Relaxed structures from a DFT study of the etch step *MoBr2 + *Br → MoBr3(g) (the Mo is an adatom, and takes Br from the terrace) on Mo(110) with 0.9 Br per nm² on its terrace

They can include metastable forms and reference structures, such as a clean host or a free molecule. Learned potentials proposed many of the starting structures, and made any amorphous part.

A slab (3 Br and 65 Mo atoms), relaxed in r2SCAN+rVV10 with the first 32 atoms held:
68
Lattice="10.8912 0 0 -3.6304 10.2683 0 0 0 22.5" pbc="T T F"
Mo 0.908 1.284 6
Mo 3.63 1.284 6
Mo 6.353 1.284 6
Mo 9.076 1.284 6
Mo 0 3.851 6
Mo 2.723 3.851 6
Mo 5.446 3.851 6
Mo 8.168 3.851 6
Mo -0.908 6.418 6
Mo 1.815 6.418 6
Mo 4.538 6.418 6
Mo 7.261 6.418 6
Mo -1.815 8.985 6
Mo 0.908 8.985 6
Mo 3.63 8.985 6
Mo 6.353 8.985 6
Mo 0 0 8.223
Mo 2.723 0 8.223
Mo 5.446 0 8.223
Mo 8.168 0 8.223
Mo -0.908 2.567 8.223
Mo 1.815 2.567 8.223
Mo 4.538 2.567 8.223
Mo 7.261 2.567 8.223
Mo -1.815 5.134 8.223
Mo 0.908 5.134 8.223
Mo 3.63 5.134 8.223
Mo 6.353 5.134 8.223
Mo -2.723 7.701 8.223
Mo 0 7.701 8.223
Mo 2.723 7.701 8.223
Mo 5.446 7.701 8.223
Mo -0.011 3.842 10.442
Mo 5.463 3.863 10.439
Mo 1.811 6.399 10.445
Mo -1.815 8.959 10.438
Mo 3.649 9.015 10.414
Mo 0.92 1.272 10.471
Mo 3.632 1.283 10.463
Mo 6.35 1.294 10.451
Mo 9.083 1.293 10.454
Mo 2.709 3.829 10.451
Mo 8.156 3.857 10.456
Mo -0.904 6.408 10.464
Mo 4.537 6.437 10.454
Mo 7.25 6.42 10.473
Mo 0.905 8.994 10.45
Mo 6.36 8.994 10.45
Mo -0.892 2.549 12.566
Mo 4.57 2.522 12.597
Mo 1.744 2.581 12.631
Mo 7.246 2.568 12.592
Mo 3.647 5.104 12.629
Mo 6.395 5.1 12.636
Mo 9.065 5.159 12.611
Mo 5.43 7.7 12.642
Mo 8.141 7.728 12.567
Mo 2.695 7.766 12.583
Mo -0.881 10.205 12.621
Mo 1.868 10.262 12.618
Mo 4.522 10.267 12.564
Mo 7.237 10.26 12.582
Mo 0.975 5.094 12.667
Mo -0.037 7.747 12.659
Mo 2.372 6.307 14.472
Br 3.137 1.615 14.697
Br -0.217 6.127 14.898
Br 5.027 6.068 14.884

A slab (3 Br and 65 Mo atoms), relaxed in r2SCAN+rVV10 with the first 32 atoms held:
68
Lattice="10.8912 0 0 -3.6304 10.2683 0 0 0 22.5" pbc="T T F"
Mo 0.908 1.284 6
Mo 3.63 1.284 6
Mo 6.353 1.284 6
Mo 9.076 1.284 6
Mo 0 3.851 6
Mo 2.723 3.851 6
Mo 5.446 3.851 6
Mo 8.168 3.851 6
Mo -0.908 6.418 6
Mo 1.815 6.418 6
Mo 4.538 6.418 6
Mo 7.261 6.418 6
Mo -1.815 8.985 6
Mo 0.908 8.985 6
Mo 3.63 8.985 6
Mo 6.353 8.985 6
Mo 0 0 8.223
Mo 2.723 0 8.223
Mo 5.446 0 8.223
Mo 8.168 0 8.223
Mo -0.908 2.567 8.223
Mo 1.815 2.567 8.223
Mo 4.538 2.567 8.223
Mo 7.261 2.567 8.223
Mo -1.815 5.134 8.223
Mo 0.908 5.134 8.223
Mo 3.63 5.134 8.223
Mo 6.353 5.134 8.223
Mo -2.723 7.701 8.223
Mo 0 7.701 8.223
Mo 2.723 7.701 8.223
Mo 5.446 7.701 8.223
Mo 2.704 3.821 10.414
Mo 8.168 3.876 10.438
Mo 4.542 6.436 10.445
Mo 0.89 8.972 10.439
Mo 6.364 8.994 10.442
Mo 0.901 1.274 10.454
Mo 3.633 1.273 10.451
Mo 6.352 1.284 10.463
Mo 9.064 1.295 10.471
Mo -0.007 3.841 10.45
Mo 5.448 3.841 10.45
Mo -0.897 6.415 10.473
Mo 1.817 6.399 10.454
Mo 7.257 6.428 10.464
Mo -1.802 8.978 10.457
Mo 3.645 9.007 10.451
Mo 5.414 0.045 12.597
Mo 10.875 0.018 12.566
Mo -0.884 2.576 12.582
Mo 1.83 2.568 12.564
Mo 4.486 2.573 12.618
Mo 7.234 2.63 12.621
Mo -1.789 5.107 12.567
Mo 0.925 5.135 12.643
Mo 3.659 5.069 12.583
Mo -2.712 7.677 12.611
Mo -0.042 7.735 12.636
Mo 2.707 7.731 12.63
Mo -0.893 10.266 12.592
Mo 4.61 10.254 12.631
Mo 6.389 5.088 12.659
Mo 5.379 7.742 12.666
Mo 3.984 6.529 14.472
Br 6.846 0.951 14.697
Br 6.575 6.71 14.896
Br 1.327 6.768 14.884

A slab (3 Br and 65 Mo atoms), relaxed in r2SCAN+rVV10 with the first 32 atoms held:
68
Lattice="10.8912 0 0 -3.6304 10.2683 0 0 0 22.5" pbc="T T F"
Mo 0.908 1.284 6
Mo 3.63 1.284 6
Mo 6.353 1.284 6
Mo 9.076 1.284 6
Mo 0 3.851 6
Mo 2.723 3.851 6
Mo 5.446 3.851 6
Mo 8.168 3.851 6
Mo -0.908 6.418 6
Mo 1.815 6.418 6
Mo 4.538 6.418 6
Mo 7.261 6.418 6
Mo -1.815 8.985 6
Mo 0.908 8.985 6
Mo 3.63 8.985 6
Mo 6.353 8.985 6
Mo 0 0 8.223
Mo 2.723 0 8.223
Mo 5.446 0 8.223
Mo 8.168 0 8.223
Mo -0.908 2.567 8.223
Mo 1.815 2.567 8.223
Mo 4.538 2.567 8.223
Mo 7.261 2.567 8.223
Mo -1.815 5.134 8.223
Mo 0.908 5.134 8.223
Mo 3.63 5.134 8.223
Mo 6.353 5.134 8.223
Mo -2.723 7.701 8.223
Mo 0 7.701 8.223
Mo 2.723 7.701 8.223
Mo 5.446 7.701 8.223
Mo 0.896 1.278 10.44
Mo 6.328 1.285 10.441
Mo -0.028 3.82 10.421
Mo -0.911 6.429 10.433
Mo 4.545 6.44 10.435
Mo 3.633 9.005 10.449
Mo 3.625 1.297 10.467
Mo 9.063 1.281 10.477
Mo 2.704 3.847 10.452
Mo 5.444 3.839 10.453
Mo 8.167 3.846 10.462
Mo 1.831 6.428 10.45
Mo 7.269 6.413 10.45
Mo -1.805 8.985 10.453
Mo 0.917 8.986 10.468
Mo 6.361 8.983 10.451
Mo 2.684 0.014 12.564
Mo 10.887 0.003 12.588
Mo -0.839 2.527 12.617
Mo 4.599 2.544 12.635
Mo 1.787 2.596 12.643
Mo 7.228 2.59 12.615
Mo 0.839 5.147 12.57
Mo 9.021 5.147 12.632
Mo 6.337 5.178 12.576
Mo -2.691 7.694 12.59
Mo 5.468 7.706 12.586
Mo 1.78 10.262 12.604
Mo 4.549 10.251 12.557
Mo 3.679 5.154 12.664
Mo -0.034 7.727 12.653
Mo 2.774 7.66 12.669
Mo 2.086 5.936 14.468
Br 8.707 3.446 14.716
Br 3.196 3.49 14.866
Br 1.424 8.432 14.923

A slab (3 Br and 65 Mo atoms), relaxed in r2SCAN+rVV10 with the first 32 atoms held:
68
Lattice="10.8912 0 0 -3.6304 10.2683 0 0 0 25" pbc="T T F"
Mo 0.908 1.284 6
Mo 3.63 1.284 6
Mo 6.353 1.284 6
Mo 9.076 1.284 6
Mo 0 3.851 6
Mo 2.723 3.851 6
Mo 5.446 3.851 6
Mo 8.168 3.851 6
Mo -0.908 6.418 6
Mo 1.815 6.418 6
Mo 4.538 6.418 6
Mo 7.261 6.418 6
Mo -1.815 8.985 6
Mo 0.908 8.985 6
Mo 3.63 8.985 6
Mo 6.353 8.985 6
Mo 0 0 8.223
Mo 2.723 0 8.223
Mo 5.446 0 8.223
Mo 8.168 0 8.223
Mo -0.908 2.567 8.223
Mo 1.815 2.567 8.223
Mo 4.538 2.567 8.223
Mo 7.261 2.567 8.223
Mo -1.815 5.134 8.223
Mo 0.908 5.134 8.223
Mo 3.63 5.134 8.223
Mo 6.353 5.134 8.223
Mo -2.723 7.701 8.223
Mo 0 7.701 8.223
Mo 2.723 7.701 8.223
Mo 5.446 7.701 8.223
Mo 0.896 1.278 10.441
Mo 6.33 1.286 10.44
Mo -0.029 3.82 10.422
Mo -0.912 6.429 10.433
Mo 4.546 6.441 10.435
Mo 3.626 1.296 10.468
Mo 9.063 1.281 10.477
Mo 2.703 3.847 10.453
Mo 5.444 3.839 10.453
Mo 8.168 3.846 10.459
Mo 1.832 6.428 10.451
Mo 7.269 6.412 10.45
Mo -1.805 8.985 10.453
Mo 0.916 8.985 10.467
Mo 3.632 9.005 10.45
Mo 6.361 8.983 10.451
Mo 2.685 0.014 12.564
Mo 10.888 0.002 12.588
Mo -0.839 2.528 12.618
Mo 4.599 2.541 12.634
Mo 1.788 2.597 12.644
Mo 7.227 2.589 12.614
Mo 0.838 5.148 12.572
Mo 9.023 5.146 12.633
Mo 6.339 5.173 12.574
Mo -2.69 7.693 12.589
Mo 5.467 7.706 12.583
Mo 1.779 10.261 12.608
Mo 4.548 10.252 12.556
Mo 3.677 5.152 12.661
Mo -0.034 7.726 12.652
Mo 2.774 7.66 12.672
Mo 2.087 5.938 14.466
Br 8.701 3.446 14.717
Br 3.204 3.493 14.868
Br 1.422 8.435 14.923

A molecule (3 Br and 1 Mo atoms, net moment 3 μB), relaxed in r2SCAN+rVV10:
4
pbc="F F F"
Mo 0 0 0.009
Br 0.801 2.246 0.043
Br 1.542 -1.813 -0.145
Br -2.343 -0.432 0.093

A slab (3 Br and 65 Mo atoms), relaxed in r2SCAN+rVV10 with the first 32 atoms held:
68
Lattice="10.8912 0 0 -3.6304 10.2683 0 0 0 25" pbc="T T F"
Mo 0.908 1.284 6
Mo 3.63 1.284 6
Mo 6.353 1.284 6
Mo 9.076 1.284 6
Mo 0 3.851 6
Mo 2.723 3.851 6
Mo 5.446 3.851 6
Mo 8.168 3.851 6
Mo -0.908 6.418 6
Mo 1.815 6.418 6
Mo 4.538 6.418 6
Mo 7.261 6.418 6
Mo -1.815 8.985 6
Mo 0.908 8.985 6
Mo 3.63 8.985 6
Mo 6.353 8.985 6
Mo 0 0 8.223
Mo 2.723 0 8.223
Mo 5.446 0 8.223
Mo 8.168 0 8.223
Mo -0.908 2.567 8.223
Mo 1.815 2.567 8.223
Mo 4.538 2.567 8.223
Mo 7.261 2.567 8.223
Mo -1.815 5.134 8.223
Mo 0.908 5.134 8.223
Mo 3.63 5.134 8.223
Mo 6.353 5.134 8.223
Mo -2.723 7.701 8.223
Mo 0 7.701 8.223
Mo 2.723 7.701 8.223
Mo 5.446 7.701 8.223
Mo 3.611 1.25 10.426
Mo 0.904 1.271 10.447
Mo 1.813 6.415 10.444
Mo 4.562 6.432 10.437
Mo 7.281 6.424 10.447
Mo 3.628 8.988 10.443
Mo 6.345 1.276 10.458
Mo 9.071 1.289 10.45
Mo 2.728 3.836 10.458
Mo 0.006 3.856 10.463
Mo 5.446 3.871 10.452
Mo 8.163 3.86 10.466
Mo -0.89 6.415 10.454
Mo -1.833 8.975 10.453
Mo 0.899 8.988 10.462
Mo 6.348 8.992 10.456
Mo 0.012 0.007 12.591
Mo 2.691 0.033 12.608
Mo 8.163 0.032 12.592
Mo -0.889 2.537 12.571
Mo 4.548 2.506 12.626
Mo 7.303 2.55 12.632
Mo 1.782 2.601 12.605
Mo 9.082 5.107 12.622
Mo 0.873 5.169 12.646
Mo 0.015 7.684 12.571
Mo 2.709 7.737 12.575
Mo 5.439 7.719 12.584
Mo 8.157 7.709 12.558
Mo 1.88 10.195 12.637
Mo 3.629 5.197 12.656
Mo 6.301 5.184 12.667
Mo 4.916 4.044 14.473
Br 4.156 0.684 14.766
Br 2.235 4.202 14.877
Br 7.52 4.179 14.905

A slab (3 Br and 65 Mo atoms), relaxed in r2SCAN+rVV10 with the first 32 atoms held:
68
Lattice="10.8912 0 0 -3.6304 10.2683 0 0 0 25" pbc="T T F"
Mo 0.908 1.284 6
Mo 3.63 1.284 6
Mo 6.353 1.284 6
Mo 9.076 1.284 6
Mo 0 3.851 6
Mo 2.723 3.851 6
Mo 5.446 3.851 6
Mo 8.168 3.851 6
Mo -0.908 6.418 6
Mo 1.815 6.418 6
Mo 4.538 6.418 6
Mo 7.261 6.418 6
Mo -1.815 8.985 6
Mo 0.908 8.985 6
Mo 3.63 8.985 6
Mo 6.353 8.985 6
Mo 0 0 8.223
Mo 2.723 0 8.223
Mo 5.446 0 8.223
Mo 8.168 0 8.223
Mo -0.908 2.567 8.223
Mo 1.815 2.567 8.223
Mo 4.538 2.567 8.223
Mo 7.261 2.567 8.223
Mo -1.815 5.134 8.223
Mo 0.908 5.134 8.223
Mo 3.63 5.134 8.223
Mo 6.353 5.134 8.223
Mo -2.723 7.701 8.223
Mo 0 7.701 8.223
Mo 2.723 7.701 8.223
Mo 5.446 7.701 8.223
Mo 3.605 1.254 10.425
Mo 9.074 1.28 10.445
Mo 0.004 3.849 10.443
Mo 8.174 3.878 10.437
Mo 7.26 6.439 10.446
Mo 0.897 8.978 10.447
Mo 0.914 1.276 10.462
Mo 6.338 1.283 10.458
Mo 2.718 3.841 10.457
Mo 5.464 3.857 10.452
Mo -0.899 6.416 10.456
Mo 1.823 6.415 10.451
Mo 4.549 6.416 10.466
Mo -1.819 8.964 10.453
Mo 3.634 8.992 10.463
Mo 6.345 9 10.455
Mo 10.87 0.009 12.571
Mo -0.87 2.566 12.574
Mo 1.724 2.603 12.637
Mo 4.476 2.558 12.624
Mo -1.795 5.134 12.584
Mo 0.939 5.14 12.592
Mo 3.602 5.167 12.633
Mo -2.712 7.693 12.558
Mo 0.002 7.715 12.591
Mo 2.688 7.709 12.571
Mo 5.418 7.698 12.623
Mo -0.866 10.25 12.608
Mo 1.858 10.249 12.605
Mo 4.583 10.247 12.646
Mo 7.32 2.586 12.657
Mo 6.419 5.102 12.666
Mo 5.802 3.421 14.472
Br 2.887 1.575 14.768
Br 6.845 0.944 14.876
Br 5.066 5.923 14.903
